Relaxed structures from a DFT study of these cases:
- the A step (close-packed, with a square microfacet) on the (111) surface of Ag (Fm-3m); unreconstructed, one layer high, from the vicinal (557) surface with terraces 14.1 Å wide
- the (557) surface of Ag (Fm-3m); unreconstructed, vicinal to (111)

They can include metastable forms, forms that only their symmetry keeps from distorting, and reference structures, such as a clean host or a free molecule. Many lattices were held, and may come from another functional.

A slab (44 Ag atoms), relaxed in PBEsol:
44
Lattice="2.8675 0 0 1.4338 14.2658 0 0 0 29.5" pbc="T T F"
Ag 2.151 4.475 6.117
Ag 0.717 6.889 6.432
Ag 2.151 9.3 6.831
Ag 3.584 11.728 7.232
Ag 2.151 14.16 7.612
Ag 2.151 2.327 7.948
Ag 0.717 4.785 8.471
Ag 2.151 7.263 8.866
Ag 3.584 9.719 9.265
Ag 2.151 12.172 9.665
Ag 2.151 0.366 10.042
Ag 0.717 2.796 10.455
Ag 2.151 5.253 10.886
Ag 3.584 7.709 11.296
Ag 2.151 10.162 11.697
Ag 3.584 12.616 12.097
Ag 0.717 0.793 12.497
Ag 2.151 3.238 12.912
Ag 0.717 5.688 13.324
Ag 2.151 8.144 13.734
Ag 3.584 10.595 14.139
Ag 2.151 13.042 14.549
Ag 2.151 1.223 14.951
Ag 0.717 3.671 15.361
Ag 2.151 6.121 15.766
Ag 3.584 8.578 16.176
Ag 2.151 11.027 16.588
Ag 3.584 13.473 17.003
Ag 0.717 1.65 17.403
Ag 2.151 4.103 17.803
Ag 0.717 6.557 18.204
Ag 2.151 9.013 18.614
Ag 3.584 11.47 19.045
Ag 2.151 13.9 19.458
Ag 2.151 2.094 19.835
Ag 0.717 4.546 20.235
Ag 2.151 7.003 20.634
Ag 3.584 9.481 21.029
Ag 2.151 11.938 21.552
Ag 2.151 0.106 21.888
Ag 0.717 2.538 22.268
Ag 2.151 4.966 22.669
Ag 3.584 7.377 23.068
Ag 2.151 9.791 23.383

A slab (3 Ag atoms), relaxed in PBEsol:
3
Lattice="2.8675 0 0 1.4338 2.4834 0 0 0 16.7" pbc="T T F"
Ag 0 0 6.027
Ag 1.434 0.828 8.35
Ag 2.868 1.656 10.673

A slab (4 Ag atoms), relaxed in PBEsol:
4
Lattice="2.8675 0 0 1.4338 2.4834 0 0 0 19" pbc="T T F"
Ag 0 0 6.009
Ag 1.434 0.828 8.338
Ag 2.868 1.656 10.662
Ag 0 0 12.991

A slab (5 Ag atoms), relaxed in PBEsol:
5
Lattice="2.8675 0 0 1.4338 2.4834 0 0 0 21.4" pbc="T T F"
Ag 0 0 6.049
Ag 1.434 0.828 8.37
Ag 2.868 1.656 10.7
Ag 0 0 13.03
Ag 1.434 0.828 15.351

A slab (6 Ag atoms), relaxed in PBEsol:
6
Lattice="2.8675 0 0 1.4338 2.4834 0 0 0 23.7" pbc="T T F"
Ag 0 0 6.026
Ag 1.434 0.828 8.355
Ag 2.868 1.656 10.682
Ag 0 0 13.018
Ag 1.434 0.828 15.345
Ag 2.868 1.656 17.674

A slab (7 Ag atoms), relaxed in PBEsol:
7
Lattice="2.8675 0 0 1.4338 2.4834 0 0 0 26" pbc="T T F"
Ag 0 0 6.012
Ag 1.434 0.828 8.335
Ag 2.868 1.656 10.665
Ag 0 0 13
Ag 1.434 0.828 15.335
Ag 2.868 1.656 17.665
Ag 0 0 19.988

A slab (8 Ag atoms), relaxed in PBEsol:
8
Lattice="2.8675 0 0 1.4338 2.4834 0 0 0 28.4" pbc="T T F"
Ag 0 0 6.043
Ag 1.434 0.828 8.368
Ag 2.868 1.656 10.697
Ag 0 0 13.033
Ag 1.434 0.828 15.367
Ag 2.868 1.656 17.703
Ag 0 0 20.032
Ag 1.434 0.828 22.357

A slab (9 Ag atoms), relaxed in PBEsol:
9
Lattice="2.8675 0 0 1.4338 2.4834 0 0 0 30.7" pbc="T T F"
Ag 0 0 6.021
Ag 1.434 0.828 8.346
Ag 2.868 1.656 10.676
Ag 0 0 13.013
Ag 1.434 0.828 15.35
Ag 2.868 1.656 17.687
Ag 0 0 20.024
Ag 1.434 0.828 22.354
Ag 2.868 1.656 24.679

A slab (10 Ag atoms), relaxed in PBEsol:
10
Lattice="2.8675 0 0 1.4338 2.4834 0 0 0 33.1" pbc="T T F"
Ag 0 0 6.06
Ag 1.434 0.828 8.385
Ag 2.868 1.656 10.712
Ag 0 0 13.047
Ag 1.434 0.828 15.382
Ag 2.868 1.656 17.718
Ag 0 0 20.053
Ag 1.434 0.828 22.388
Ag 2.868 1.656 24.715
Ag 0 0 27.04

A slab (11 Ag atoms), relaxed in PBEsol:
11
Lattice="2.8675 0 0 1.4338 2.4834 0 0 0 35.4" pbc="T T F"
Ag 0 0 6.031
Ag 1.434 0.828 8.356
Ag 2.868 1.656 10.686
Ag 0 0 13.024
Ag 1.434 0.828 15.36
Ag 2.868 1.656 17.7
Ag 0 0 20.04
Ag 1.434 0.828 22.376
Ag 2.868 1.656 24.714
Ag 0 0 27.044
Ag 1.434 0.828 29.369

A slab (31 Ag atoms), relaxed in PBEsol:
31
Lattice="2.8675 0 0 1.4338 14.2658 0 0 0 24.2" pbc="T T F"
Ag 2.868 6.146 6.126
Ag 1.434 8.56 6.439
Ag 2.868 10.97 6.83
Ag 1.434 13.389 7.222
Ag 1.434 1.545 7.618
Ag 2.868 3.981 7.951
Ag 1.434 6.437 8.478
Ag 2.868 8.914 8.869
Ag 1.434 11.368 9.264
Ag 2.868 13.816 9.663
Ag 2.868 2.007 10.045
Ag 1.434 4.442 10.455
Ag 2.868 6.907 10.889
Ag 1.434 9.369 11.3
Ag 2.868 11.818 11.702
Ag 0 0 12.1
Ag 1.434 2.447 12.498
Ag 2.868 4.896 12.9
Ag 1.434 7.359 13.311
Ag 2.868 9.824 13.745
Ag 1.434 12.259 14.155
Ag 1.434 0.45 14.537
Ag 2.868 2.898 14.936
Ag 1.434 5.352 15.331
Ag 2.868 7.829 15.722
Ag 1.434 10.284 16.249
Ag 2.868 12.721 16.582
Ag 2.868 0.876 16.978
Ag 1.434 3.296 17.37
Ag 2.868 5.706 17.761
Ag 1.434 8.12 18.074
